Relaxed point defects in Al2Ge2O7 (C2/c)

Each is one defect in a periodic cell, named by the atoms that it adds and removes. Nearby atoms may have rearranged, and its site needn't be the most stable one. Unless it was free, the lattice is the bulk crystal's, which may come from another functional.

Ge in place of one O atom (Al16Ge17O55, charge +6), loosely relaxed in r2SCAN+rVV10:
88
Lattice="-3.7121 0 -9.0862 7.1105 -7.7276 0.0064 -7.1105 -7.7276 -0.0064" pbc="T T T"
Al -5.015 -7.16 -8.907
Al -1.226 -3.247 -8.85
O -2.712 -12.192 -8.431
O -3.261 -6.882 -8.316
O 0 -11.159 -8.23
O 0.774 -8.449 -8.216
O -6.72 -11.126 -8.018
O -2.098 -9.481 -7.994
O -6.008 -8.26 -7.984
O -5.599 -5.621 -7.956
O -8.809 -9.374 -7.89
O 1.716 -5.889 -7.798
O -2.547 -3.947 -7.804
Ge 2.267 -7.783 -7.478
Ge -2.591 -5.653 -7.231
Ge -6.038 -9.734 -7.091
O -0.93 -6.229 -7.119
O -4.632 -2.141 -7.061
Ge 0.761 -10.256 -6.982
Ge -2.341 -12.734 -6.855
O -4.472 -10.436 -6.697
Ge -2.868 -2.265 -6.71
O -8.149 -6.136 -6.595
Ge -2.945 -9.624 -6.442
O 3.76 -7.971 -6.407
Ge -6.441 -5.753 -6.419
Ge 0.556 -5.711 -6.353
O -3.565 -13.241 -5.684
O 0.702 -11.795 -5.735
O -2.124 -11.142 -5.704
O -0.089 -9.459 -5.669
O 1.397 -7.233 -5.73
O -3.45 -5.559 -5.694
O -6.944 -9.511 -5.561
O -2.941 -8.25 -5.422
O -5.784 -6.947 -5.319
O 0.592 -4.431 -5.235
O -2.246 -2.994 -5.249
Al 3.077 -7.1 -4.854
Al -4.067 -7.116 -4.705
Al -0.516 -11.021 -4.617
Al -0.505 -3.216 -4.557
Al -3.194 -12.203 -4.261
Al 0.493 -8.38 -4.338
Al -6.687 -8.272 -4.267
Al -3.109 -4.453 -4.273
O 2.296 -8.411 -3.815
O -0.446 -7.064 -3.773
O -1.479 -12.274 -3.684
O -4.325 -3.372 -3.661
O -4.264 -11.081 -3.576
O -8.024 -7.333 -3.625
O -5.013 -8.287 -3.536
O -1.476 -4.422 -3.509
O -3.69 -5.99 -3.362
O 3.293 -5.999 -3.379
O -0.13 -9.844 -3.314
O -0.12 -2.071 -3.154
Ge -0.818 -13.615 -2.67
Ge 2.917 -9.686 -2.713
Ge -4.202 -9.615 -2.69
Ge -0.741 -5.801 -2.65
O 0.793 -12.991 -2.434
O -2.628 -9.011 -2.221
O 4.501 -9.024 -1.926
Ge -4.725 -5.804 -1.927
Ge 2.397 -5.678 -1.879
O 0.76 -5.159 -1.944
Ge -1.084 -9.741 -1.793
Ge -0.896 -1.997 -1.572
O 1.917 -9.719 -1.254
O -1.878 -13.906 -1.227
O -5.112 -9.879 -1.165
O -1.76 -6.073 -1.218
O -3.977 -4.399 -1.14
O -1.104 -11.276 -1.002
O 2.602 -7.234 -0.956
O -0.359 -8.392 -0.882
O 3.222 -4.579 -0.766
Al 4.314 -7.664 -0.75
O -4.7 -7.038 -0.719
O -1.113 -3.43 -0.688
O -0.252 -0.672 -0.376
Al -2.376 -4.568 -0.293
Al -5.55 -8.403 -0.229
Al 1.291 -8.258 -0.194
Al -2.116 -12.369 -0.101
Al 2.125 -11.006 -0.017

Ge in place of one O atom (Al16Ge17O55, charge -2), loosely relaxed in r2SCAN+rVV10:
88
Lattice="-3.7121 0 -9.0862 7.1105 -7.7276 0.0064 -7.1105 -7.7276 -0.0064" pbc="T T T"
Al -1.346 -10.948 -8.872
Al -5.052 -7.199 -8.896
Al 2.062 -7.128 -8.891
Al -1.58 -3.301 -8.935
O -2.315 -12.267 -8.32
O 1.01 -8.346 -8.263
O -6.34 -8.186 -8.285
O -2.689 -4.451 -8.234
O -3.392 -14.835 -8.117
O 0.278 -11.061 -8.103
O -7.133 -10.942 -8.137
O -3.397 -7.186 -8.098
O -2.204 -1.775 -7.96
O -1.753 -9.4 -7.888
O 1.258 -5.732 -7.945
O -5.575 -5.642 -7.914
Ge -2.492 -13.581 -7.231
Ge 0.987 -9.7 -7.214
Ge -6.207 -9.599 -7.223
Ge -2.646 -5.837 -7.213
Ge -4.529 -11.107 -6.986
O -8.055 -6.527 -6.775
O -1.085 -6.491 -6.754
O -4.565 -2.651 -6.797
Ge -2.933 -9.612 -6.408
Ge -6.486 -5.834 -6.397
Ge 0.487 -5.816 -6.355
Ge -3.003 -1.971 -6.396
O -3.326 -13.443 -5.673
O 0.172 -9.494 -5.661
O -7.337 -9.404 -5.717
O -3.566 -5.64 -5.7
O -2.021 -10.934 -5.471
O -5.739 -7.175 -5.504
O 1.371 -7.103 -5.487
O -2.278 -3.328 -5.51
O 0.666 -12.16 -5.392
O 4.093 -8.326 -5.362
O -2.84 -8.219 -5.323
O 0.378 -4.503 -5.252
Al -0.449 -11.021 -4.686
Al -4.094 -7.192 -4.709
Al 3.025 -7.131 -4.706
Al -0.655 -3.22 -4.73
Al -3.081 -12.108 -4.451
Al -6.74 -8.336 -4.383
Al -3.22 -4.477 -4.352
Al 0.429 -8.3 -4.343
O -0.679 -7.158 -3.653
O -4.34 -3.316 -3.704
O -1.445 -12.244 -3.646
O -5.075 -8.371 -3.611
O 2.065 -8.31 -3.561
O -7.788 -7.198 -3.604
O -4.16 -11.094 -3.538
O -1.603 -4.42 -3.511
O -0.177 -9.8 -3.358
O -3.807 -5.982 -3.368
O 3.356 -5.957 -3.38
O -0.207 -2.127 -3.353
Ge 2.8 -9.662 -2.671
Ge -4.255 -9.631 -2.666
Ge -0.728 -5.735 -2.688
Ge -0.734 -13.494 -2.631
O -2.72 -8.852 -2.278
O 0.848 -5.089 -2.271
O 0.849 -12.809 -2.245
O 4.395 -9.053 -2.249
Ge -1.176 -9.615 -1.891
Ge 2.426 -5.782 -1.878
Ge -4.687 -5.73 -1.834
Ge -1.116 -1.927 -1.841
O -1.332 -11.138 -1.152
O 1.881 -9.866 -1.164
O -5.239 -9.807 -1.186
O -1.611 -5.984 -1.156
O -1.665 -13.685 -1.134
O -3.804 -4.408 -1.032
O -0.369 -0.575 -0.965
O -0.364 -8.381 -0.906
O 2.358 -7.206 -0.903
O -4.737 -7.145 -0.858
O 3.143 -4.497 -0.911
O -1.068 -3.32 -0.83
Al -5.845 -8.304 -0.197
Al -2.192 -4.478 -0.179
Al -2.326 -12.089 -0.082
Al 1.306 -8.355 -0.13

Ge in place of one O atom (Al16Ge17O55, charge -4), loosely relaxed in r2SCAN+rVV10:
88
Lattice="-3.7121 0 -9.0862 7.1105 -7.7276 0.0064 -7.1105 -7.7276 -0.0064" pbc="T T T"
Al -1.435 -3.453 -9.029
Al -1.293 -10.983 -8.928
Al -4.945 -7.199 -8.867
O 0.585 -8.555 -8.398
O -2.497 -12.073 -8.289
O -6.85 -11.019 -8.297
O -6.205 -8.261 -8.328
O -2.543 -4.535 -8.216
O 1.077 -5.831 -8.14
O -1.969 -1.997 -8.078
O 0.291 -11.135 -8.029
O -2.001 -9.533 -7.879
O -5.477 -5.641 -7.902
O -3.515 -7.386 -7.805
Ge 3.215 -7.582 -7.52
Ge -6.167 -9.685 -7.352
Ge -2.526 -13.516 -7.309
Ge -2.596 -5.957 -7.263
Ge 1.083 -9.72 -7.206
O -4.545 -10.238 -6.907
O -7.994 -6.274 -6.783
O -4.477 -2.7 -6.786
O -1.106 -6.603 -6.574
Ge 0.489 -5.873 -6.475
Ge -2.973 -9.627 -6.397
Ge -6.407 -5.713 -6.381
Ge -2.938 -1.729 -6.422
O -7.036 -9.431 -5.82
O -3.364 -13.163 -5.711
O -3.471 -5.586 -5.694
O 0.53 -4.312 -5.721
O 0.233 -9.435 -5.638
O -2.094 -10.901 -5.506
O -5.692 -7.101 -5.516
O -2.195 -3.158 -5.526
O 0.71 -12.084 -5.306
O -2.989 -8.327 -5.26
O 1.258 -6.934 -5.268
Al -0.547 -3.265 -4.857
Al 3.038 -6.978 -4.824
Al -0.464 -10.932 -4.729
Al -4.063 -7.077 -4.716
O 3.935 -8.523 -4.578
Al -3.067 -12.101 -4.354
Al -6.68 -8.321 -4.414
Al -3.147 -4.324 -4.38
Al 0.445 -8.254 -4.219
O -4.227 -10.905 -3.892
O -7.76 -7.12 -3.77
O -1.417 -4.516 -3.692
O -1.423 -12.123 -3.598
O -5.068 -8.271 -3.579
O -0.852 -7.285 -3.557
O 3.38 -5.835 -3.473
O -4.118 -3.152 -3.532
O -0.19 -2.136 -3.502
O -0.212 -9.806 -3.353
O -3.721 -5.932 -3.354
O 1.91 -8.078 -3.205
Ge 3.314 -9.243 -2.779
Ge -0.608 -13.455 -2.749
Ge -4.306 -9.64 -2.742
Ge -0.633 -5.798 -2.692
O 0.967 -12.761 -2.407
O 1.022 -5.329 -2.432
O -2.754 -9.027 -2.164
Ge -1.421 -2.1 -2.113
Ge -1.132 -9.64 -1.854
Ge 2.594 -6.172 -1.878
Ge -4.678 -5.825 -1.848
O 3.915 -7.586 -1.729
O -5.297 -10.011 -1.329
O -1.37 -13.62 -1.174
O -0.582 -0.765 -1.194
O 2.27 -9.726 -1.137
O -1.531 -6.027 -1.142
O 3.258 -4.609 -1.082
O -4.988 -7.275 -0.958
O -1.08 -3.434 -0.986
O -1.1 -11.073 -0.912
O -0.298 -8.418 -0.879
O -3.825 -4.608 -0.881
Al 5.166 -7.455 -0.391
O 1.916 -6.831 -0.372
Al -2.238 -12.24 -0.288
Al -6.035 -8.587 -0.322
Al 1.381 -8.445 -0.172
Al -2.158 -4.516 -0.173

Ge in place of one O atom (Al16Ge17O55, charge +3, atomic moments summing to 0.8 μB), loosely relaxed in r2SCAN+rVV10:
88
Lattice="-3.7121 0 -9.0862 7.1105 -7.7276 0.0064 -7.1105 -7.7276 -0.0064" pbc="T T T"
Al -1.449 -11.012 -8.885
Al -4.979 -7.145 -8.909
Al 2.068 -7.131 -8.875
O -2.599 -12.116 -8.204
O -7.071 -10.997 -8.199
O 0.233 -10.995 -8.161
O -6.036 -8.353 -8.246
O -2.67 -4.374 -8.215
O -3.383 -14.863 -8.126
O 0.934 -8.193 -8.11
O -3.331 -7.131 -8.147
O -2.01 -9.479 -7.893
O -5.604 -5.658 -7.931
O 1.472 -5.577 -7.892
O -1.856 -1.598 -7.791
Ge -7.126 -9.375 -7.488
Ge -2.57 -13.539 -7.254
Ge 1.029 -9.688 -7.275
Ge -2.614 -5.793 -7.243
O -4.449 -2.568 -7.033
O -8.102 -6.517 -6.889
O -1.041 -6.403 -6.706
Ge -6.558 -5.782 -6.437
Ge 0.584 -5.815 -6.38
Ge -2.992 -1.956 -6.32
Ge -2.043 -9.127 -6.123
Ge -4.728 -10.465 -5.916
O -3.425 -13.297 -5.702
O -6.913 -9.53 -5.715
O 0.155 -9.491 -5.702
O -3.518 -5.736 -5.706
O -3.764 -8.681 -5.629
O 0.636 -12.078 -5.491
O -2.17 -3.319 -5.549
O -2.09 -10.837 -5.404
O 4.177 -8.259 -5.377
O -5.921 -7.07 -5.403
O 1.389 -7.077 -5.432
O 0.656 -4.33 -5.442
Al -4.266 -7.172 -4.736
Al 3.058 -7.107 -4.701
Al -0.589 -3.359 -4.67
Al -0.44 -11.057 -4.625
Al -3.168 -4.544 -4.357
Al -3.03 -12.17 -4.332
Al -6.821 -8.283 -4.311
Al 0.492 -8.316 -4.304
O -4.354 -10.955 -3.944
O -4.23 -3.292 -3.773
O -0.777 -7.281 -3.719
O -7.998 -7.24 -3.613
O -1.499 -4.571 -3.635
O -1.433 -12.197 -3.542
O -5.179 -8.319 -3.507
O 2.116 -8.297 -3.536
O -3.783 -6.037 -3.384
O 3.416 -5.933 -3.381
O -0.272 -2.123 -3.403
O -0.099 -9.848 -3.337
Ge 2.816 -9.694 -2.657
Ge -4.336 -9.642 -2.695
Ge -0.741 -5.888 -2.693
Ge -0.732 -13.564 -2.627
O -2.689 -9.142 -2.443
O 0.869 -12.947 -2.277
O 0.872 -5.261 -2.343
O 4.367 -9.039 -2.166
Ge -1.092 -9.667 -1.857
Ge 2.446 -5.922 -1.896
Ge -4.66 -5.844 -1.839
Ge -1.158 -1.96 -1.848
O -5.251 -9.876 -1.167
O 1.86 -9.884 -1.165
O -1.665 -6.015 -1.185
O -1.664 -13.698 -1.13
O 3.207 -4.519 -1.071
O -0.343 -8.314 -0.984
O -3.905 -4.502 -0.955
O -4.646 -7.274 -0.865
O -1.08 -3.403 -0.919
O -0.39 -0.644 -0.919
O -1.147 -11.037 -0.827
O 2.478 -7.238 -0.806
Al -2.275 -12.174 -0.194
Al 1.3 -8.356 -0.174
Al -5.864 -8.3 -0.202
Al -2.242 -4.488 -0.21
Al 2.187 -3.483 -0.019

Ge in place of one O atom (Al16Ge17O55, charge +1, atomic moments summing to 0.7 μB), loosely relaxed in r2SCAN+rVV10:
88
Lattice="-3.7121 0 -9.0862 7.1105 -7.7276 0.0064 -7.1105 -7.7276 -0.0064" pbc="T T T"
Al -1.61 -3.323 -9.038
Al -1.438 -10.99 -8.855
Al -5.033 -7.143 -8.914
Al 2.1 -7.112 -8.863
O -6.289 -8.208 -8.345
O -2.689 -4.479 -8.338
O -3.332 -14.802 -8.17
O -7.132 -10.994 -8.237
O -2.622 -12.043 -8.105
O 0.222 -10.963 -8.114
O 0.986 -8.165 -8.05
O -3.405 -7.182 -8.081
O -2.154 -1.788 -8.018
O -1.976 -9.46 -7.852
O -5.557 -5.601 -7.914
O 1.446 -5.566 -7.892
Ge -6.379 -9.612 -7.349
Ge -2.513 -13.536 -7.234
Ge 0.983 -9.656 -7.184
Ge -2.67 -5.799 -7.241
O -8.031 -6.413 -6.892
O -4.563 -2.654 -6.881
O -1.085 -6.375 -6.721
Ge -3.006 -1.967 -6.462
Ge -4.729 -11.034 -6.441
Ge -6.459 -5.794 -6.394
Ge 0.523 -5.83 -6.392
Ge -2.781 -9.673 -6.245
O -7.293 -9.412 -5.776
O -3.383 -13.375 -5.68
O -3.586 -5.629 -5.727
O 0.174 -9.5 -5.609
O -5.745 -7.193 -5.559
O -2.261 -3.317 -5.571
O 4.074 -8.299 -5.451
O 0.624 -4.284 -5.5
O -1.948 -11.033 -5.396
O 1.34 -7.032 -5.397
O 0.699 -12.204 -5.286
O -2.827 -8.213 -5.311
Al -0.646 -3.241 -4.771
Al -4.102 -7.173 -4.734
Al 3.026 -7.138 -4.709
Al -0.368 -11.035 -4.589
Al -6.747 -8.314 -4.424
Al -3.201 -4.47 -4.384
Al -2.971 -12.227 -4.309
Al 0.428 -8.309 -4.275
O -4.268 -11.05 -3.963
O -5.07 -8.406 -3.68
O -7.809 -7.165 -3.674
O -1.508 -4.505 -3.677
O -0.756 -7.237 -3.623
O -4.269 -3.322 -3.635
O 2.078 -8.293 -3.534
O -1.421 -12.17 -3.423
O -3.782 -5.979 -3.386
O 3.418 -5.982 -3.362
O -0.246 -2.101 -3.421
O -0.101 -9.847 -3.261
Ge -4.324 -9.737 -2.779
Ge -0.755 -5.79 -2.697
Ge -0.686 -13.554 -2.588
Ge 2.817 -9.644 -2.636
O 0.863 -5.166 -2.394
O -2.717 -9.2 -2.339
O 4.388 -8.976 -2.226
O 0.86 -12.867 -2.13
Ge 2.404 -5.857 -1.898
Ge -1.137 -1.913 -1.885
Ge -1.122 -9.706 -1.805
Ge -4.648 -5.802 -1.843
O -5.313 -9.882 -1.303
O -1.654 -5.96 -1.173
O -1.693 -13.704 -1.127
O 1.901 -9.841 -1.118
O 3.146 -4.461 -1.084
O -4.672 -7.272 -0.956
O -0.378 -8.356 -0.918
O -3.911 -4.504 -0.875
O -1.122 -3.346 -0.933
O -0.397 -0.589 -0.948
O 2.389 -7.184 -0.809
O -1.155 -11.03 -0.69
Al -5.842 -8.324 -0.253
Al -2.378 -12.175 -0.213
Al -2.229 -4.44 -0.165
Al 1.274 -8.336 -0.124

Ge in place of one O atom (Al16Ge17O55, charge +5, atomic moments summing to 0.8 μB), loosely relaxed in r2SCAN+rVV10:
88
Lattice="-3.7121 0 -9.0862 7.1105 -7.7276 0.0064 -7.1105 -7.7276 -0.0064" pbc="T T T"
Al -1.561 -11.034 -9.065
Al -4.952 -7.142 -8.914
Al -1.336 -3.224 -8.864
O -2.702 -12.195 -8.395
O 0.072 -11.096 -8.266
O -3.212 -6.916 -8.305
O -6.809 -11.017 -8.072
O 0.851 -8.391 -8.13
O -2.058 -9.495 -7.961
O -5.993 -8.207 -8.031
O -5.538 -5.599 -7.956
O -1.918 -1.61 -7.966
O 1.599 -5.727 -7.77
O -2.569 -4.008 -7.843
Ge 2.383 -7.644 -7.346
Ge -6.058 -9.68 -7.155
Ge -2.587 -5.652 -7.219
Ge 0.787 -10.058 -7.083
O -4.578 -2.077 -7.044
O -0.977 -6.308 -6.93
Ge -2.328 -12.769 -6.83
O -4.498 -10.418 -6.783
O -8.096 -6.13 -6.646
Ge -2.853 -2.106 -6.551
Ge -2.968 -9.646 -6.442
Ge -6.4 -5.698 -6.422
Ge 0.535 -5.701 -6.312
O 3.95 -8.155 -5.868
O 0.717 -11.762 -5.753
O -2.133 -11.155 -5.714
O -0.077 -9.434 -5.68
O 1.465 -7.196 -5.683
O -3.475 -5.594 -5.687
O -3.529 -13.298 -5.645
O -6.989 -9.48 -5.645
O -2.978 -8.304 -5.381
O -5.788 -6.945 -5.343
O -2.178 -3.147 -5.325
O 0.673 -4.42 -5.203
Al -0.505 -11.011 -4.664
Al -4.081 -7.121 -4.707
Al 3.106 -7.132 -4.687
Al -0.485 -3.246 -4.64
Al 0.45 -8.367 -4.325
Al -6.709 -8.265 -4.318
Al -3.094 -4.48 -4.282
Al -3.177 -12.207 -4.245
O -0.528 -7.048 -3.844
O -1.457 -12.265 -3.7
O -4.207 -11.007 -3.656
O -4.279 -3.327 -3.726
O 2.174 -8.346 -3.648
O -8.002 -7.317 -3.603
O -5.044 -8.276 -3.543
O -1.454 -4.435 -3.499
O -0.183 -9.834 -3.333
O -3.701 -5.995 -3.35
O 3.333 -5.975 -3.311
O -0.117 -2.113 -3.298
Ge -0.791 -13.585 -2.665
Ge 2.854 -9.699 -2.693
Ge -4.209 -9.592 -2.694
Ge -0.739 -5.829 -2.649
O 0.812 -12.922 -2.462
O -2.656 -8.976 -2.161
O 4.457 -9.1 -1.984
Ge -4.749 -5.827 -1.919
O 0.797 -5.344 -1.906
Ge -1.095 -9.711 -1.787
Ge 2.457 -5.79 -1.779
Ge -0.958 -2.132 -1.77
O -1.848 -13.845 -1.22
O -5.194 -9.907 -1.226
O 1.88 -9.785 -1.229
O -1.77 -6.104 -1.225
O -3.977 -4.451 -1.101
O -1.127 -11.236 -0.983
O -0.302 -8.373 -0.907
O 2.772 -7.318 -0.867
O -4.881 -7.087 -0.752
O 3.188 -4.562 -0.755
O -1.077 -3.514 -0.794
O -0.454 -0.702 -0.784
Al 4.591 -7.741 -0.746
Al -5.807 -8.445 -0.357
Al -2.353 -4.583 -0.289
Al 1.358 -8.28 -0.176
Al -2.177 -12.305 -0.088

Ge in place of one O atom (Al16Ge17O55, charge -1, atomic moments summing to 0.5 μB), loosely relaxed in r2SCAN+rVV10:
88
Lattice="-3.7121 0 -9.0862 7.1105 -7.7276 0.0064 -7.1105 -7.7276 -0.0064" pbc="T T T"
Al -1.588 -3.295 -8.964
Al -1.36 -10.954 -8.863
Al -5.055 -7.187 -8.902
Al 2.067 -7.134 -8.888
O -2.416 -12.186 -8.258
O -6.351 -8.185 -8.321
O -2.683 -4.456 -8.269
O -7.114 -10.955 -8.198
O 0.996 -8.312 -8.212
O -3.38 -14.822 -8.136
O 0.266 -11.039 -8.092
O -3.41 -7.185 -8.09
O -2.191 -1.775 -7.977
O -1.821 -9.413 -7.872
O 1.297 -5.698 -7.945
O -5.573 -5.632 -7.911
Ge -6.24 -9.593 -7.273
Ge -2.501 -13.566 -7.231
Ge 0.987 -9.69 -7.193
Ge -2.66 -5.824 -7.225
Ge -4.551 -11.06 -6.868
O -8.055 -6.494 -6.789
O -1.093 -6.487 -6.783
O -4.564 -2.649 -6.8
Ge -6.479 -5.824 -6.391
Ge 0.476 -5.833 -6.375
Ge -3.003 -1.957 -6.414
Ge -2.894 -9.597 -6.345
O -3.353 -13.407 -5.676
O -7.302 -9.413 -5.745
O -3.57 -5.628 -5.708
O 0.164 -9.503 -5.637
O -5.727 -7.181 -5.523
O 1.351 -7.093 -5.471
O -2.276 -3.308 -5.522
O 0.661 -12.175 -5.353
O -2.025 -10.955 -5.421
O 4.096 -8.294 -5.404
O 0.438 -4.431 -5.375
O -2.802 -8.196 -5.29
Al -0.647 -3.23 -4.752
Al -0.438 -11.025 -4.651
Al -4.085 -7.181 -4.711
Al 3.016 -7.13 -4.718
Al -3.042 -12.159 -4.376
Al -6.725 -8.339 -4.404
Al -3.214 -4.465 -4.365
Al 0.424 -8.312 -4.316
O -4.218 -11.095 -3.657
O -4.318 -3.319 -3.67
O -5.06 -8.383 -3.634
O 2.071 -8.307 -3.562
O -7.778 -7.193 -3.635
O -0.696 -7.186 -3.634
O -1.573 -4.447 -3.572
O -1.438 -12.211 -3.543
O -3.797 -5.973 -3.372
O 3.378 -5.974 -3.379
O -0.213 -2.121 -3.381
O -0.152 -9.827 -3.313
Ge -4.276 -9.673 -2.698
Ge 2.812 -9.65 -2.66
Ge -0.743 -5.752 -2.691
Ge -0.708 -13.527 -2.619
O -2.712 -8.99 -2.266
O 4.401 -9.019 -2.254
O 0.844 -5.097 -2.332
O 0.851 -12.817 -2.21
Ge 2.399 -5.804 -1.904
Ge -1.117 -1.922 -1.863
Ge -1.147 -9.675 -1.841
Ge -4.676 -5.74 -1.839
O -5.264 -9.822 -1.221
O -1.619 -5.976 -1.157
O -1.687 -13.703 -1.147
O 1.902 -9.848 -1.145
O 3.126 -4.479 -0.991
O -3.832 -4.429 -0.981
O -0.377 -0.578 -0.964
O -1.211 -11.111 -0.905
O -0.369 -8.393 -0.888
O -4.725 -7.167 -0.884
O 2.354 -7.193 -0.888
O -1.089 -3.326 -0.867
Al -2.384 -12.159 -0.155
Al -5.842 -8.305 -0.216
Al -2.199 -4.466 -0.171
Al 1.3 -8.344 -0.124

Ge in place of one O atom (Al16Ge17O55, charge -3, atomic moments summing to 0.6 μB), loosely relaxed in r2SCAN+rVV10:
88
Lattice="-3.7121 0 -9.0862 7.1105 -7.7276 0.0064 -7.1105 -7.7276 -0.0064" pbc="T T T"
Al -1.45 -3.411 -8.993
Al -1.317 -10.984 -8.938
Al -4.948 -7.188 -8.883
O -2.503 -12.062 -8.252
O 0.637 -8.508 -8.33
O -6.209 -8.252 -8.35
O -6.885 -10.992 -8.243
O -2.552 -4.502 -8.195
O 0.274 -11.138 -8.058
O 1.144 -5.797 -8.085
O -2.077 -1.916 -8.106
O -1.992 -9.533 -7.877
O -5.478 -5.632 -7.918
O -3.524 -7.387 -7.807
Ge 3.291 -7.559 -7.652
Ge -2.482 -13.504 -7.279
Ge -6.151 -9.652 -7.344
Ge -2.585 -5.956 -7.284
Ge 1.029 -9.756 -7.195
O -4.542 -10.247 -6.921
O -7.97 -6.282 -6.758
O -4.52 -2.668 -6.73
O -1.098 -6.606 -6.586
Ge 0.491 -5.878 -6.452
Ge -2.967 -9.653 -6.396
Ge -6.377 -5.713 -6.379
Ge -3.004 -1.696 -6.367
O -7.028 -9.431 -5.814
O -3.381 -13.297 -5.676
O 0.157 -9.463 -5.653
O -3.461 -5.596 -5.707
O 0.549 -4.363 -5.622
O -2.201 -3.144 -5.551
O -2.113 -10.969 -5.537
O -5.678 -7.107 -5.517
O 1.357 -7.065 -5.425
O 0.713 -12.077 -5.316
O -2.98 -8.362 -5.251
Al -0.554 -3.259 -4.862
Al -0.487 -10.956 -4.722
Al -4.045 -7.09 -4.728
O 3.993 -8.524 -4.633
Al 3.016 -7.024 -4.645
Al -3.08 -12.137 -4.375
Al -6.678 -8.314 -4.41
Al -3.151 -4.326 -4.398
Al 0.449 -8.286 -4.266
O -4.237 -10.928 -3.93
O -7.754 -7.119 -3.749
O -1.434 -4.491 -3.678
O -1.441 -12.125 -3.595
O -5.061 -8.281 -3.577
O -0.792 -7.234 -3.643
O -4.126 -3.154 -3.545
O -0.204 -2.131 -3.503
O -0.204 -9.81 -3.354
O -3.73 -5.932 -3.369
O 3.382 -5.814 -3.402
O 1.959 -8.1 -3.304
Ge -4.266 -9.659 -2.789
Ge -0.621 -13.447 -2.737
Ge 3.3 -9.284 -2.734
Ge -0.632 -5.785 -2.705
O 0.946 -12.733 -2.397
O 1.024 -5.338 -2.397
O -2.73 -9.024 -2.201
Ge -1.429 -2.117 -2.128
Ge -1.117 -9.641 -1.85
Ge -4.694 -5.807 -1.876
Ge 2.603 -6.114 -1.797
O 3.883 -7.593 -1.705
O -5.252 -10.024 -1.359
O -1.402 -13.607 -1.17
O -1.549 -6.029 -1.169
O -0.589 -0.774 -1.212
O 2.247 -9.709 -1.137
O -5.017 -7.244 -0.962
O 3.263 -4.578 -1.024
O -1.087 -3.431 -0.985
O -1.101 -11.048 -0.869
O -0.286 -8.39 -0.906
O -3.847 -4.598 -0.896
Al -6.013 -8.619 -0.468
Al 5.167 -7.453 -0.401
O 1.934 -6.811 -0.308
Al -2.23 -12.216 -0.236
Al -2.174 -4.524 -0.197
Al 1.366 -8.425 -0.141

Ge in place of one Al atom (Al15Ge17O56, charge -1), loosely relaxed in r2SCAN+rVV10:
88
Lattice="-3.7121 0 -9.0862 7.1105 -7.7276 0.0064 -7.1105 -7.7276 -0.0064" pbc="T T T"
Al -1.347 -10.929 -8.885
Al -5.043 -7.165 -8.899
Al 2.092 -7.13 -8.882
Al -1.503 -3.282 -8.932
O -2.536 -12.055 -8.347
O -2.7 -4.379 -8.295
O -6.196 -8.274 -8.219
O 0.978 -8.274 -8.209
O -3.364 -14.799 -8.123
O -6.959 -11.019 -8.147
O 0.3 -10.965 -8.092
O -3.399 -7.127 -8.14
O -1.977 -9.422 -7.897
O -5.639 -5.636 -7.918
O 1.435 -5.635 -7.913
O -2.044 -1.751 -7.929
Ge -2.629 -13.401 -7.291
Ge -6.114 -9.716 -7.272
Ge -2.68 -5.751 -7.251
Ge 1.057 -9.627 -7.152
O -4.485 -10.318 -7.016
O -1.098 -6.379 -6.858
O -8.186 -6.358 -6.821
O -4.452 -2.369 -6.594
Ge -2.971 -9.632 -6.431
Ge -6.581 -5.782 -6.413
Ge 0.51 -5.829 -6.393
Ge -2.751 -1.944 -6.294
O -3.58 -13.096 -5.846
O -6.916 -9.625 -5.707
O 0.052 -9.515 -5.689
O -3.63 -5.639 -5.739
O -2.117 -3.498 -5.641
O -2.204 -10.925 -5.49
O 1.163 -7.183 -5.506
O -5.883 -7.145 -5.525
O 0.586 -12.115 -5.398
O -3.093 -8.256 -5.412
O 0.612 -4.466 -5.353
O -2.11 -0.889 -5.06
Ge 3.197 -7.333 -4.914
Al -0.566 -10.996 -4.727
Al -4.246 -7.149 -4.732
Al -0.535 -3.345 -4.715
Al -3.176 -12.151 -4.387
Al -6.893 -8.349 -4.419
Al -3.145 -4.505 -4.401
Al 0.372 -8.33 -4.333
O -4.294 -11.047 -3.661
O -4.171 -3.305 -3.688
O -1.512 -12.189 -3.624
O -5.169 -8.335 -3.62
O -0.799 -7.269 -3.603
O -1.523 -4.517 -3.584
O 1.98 -8.375 -3.51
O -7.761 -7.158 -3.519
O -0.249 -9.852 -3.363
O -3.826 -5.975 -3.394
O 3.389 -5.961 -3.426
O -0.248 -2.141 -3.37
Ge 2.836 -9.657 -2.653
Ge -4.343 -9.613 -2.716
Ge -0.737 -5.824 -2.679
Ge -0.709 -13.428 -2.635
O -2.763 -8.956 -2.284
O 0.845 -5.158 -2.329
O 0.859 -12.725 -2.239
O 4.377 -8.99 -2.127
Ge -1.196 -9.643 -1.876
Ge 2.429 -5.812 -1.935
Ge -4.691 -5.716 -1.853
Ge -1.128 -1.911 -1.842
O -5.222 -9.808 -1.177
O -1.651 -13.683 -1.147
O 1.902 -9.839 -1.147
O -1.638 -5.98 -1.149
O 3.148 -4.496 -0.962
O -3.84 -4.422 -0.964
O -1.24 -11.077 -0.93
O -0.39 -8.376 -0.92
O 2.387 -7.187 -0.897
O -4.727 -7.133 -0.876
O -1.082 -3.339 -0.878
O -0.354 -0.609 -0.907
Al -2.327 -12.207 -0.188
Al -5.813 -8.294 -0.17
Al 1.281 -8.312 -0.185
Al -2.206 -4.45 -0.179
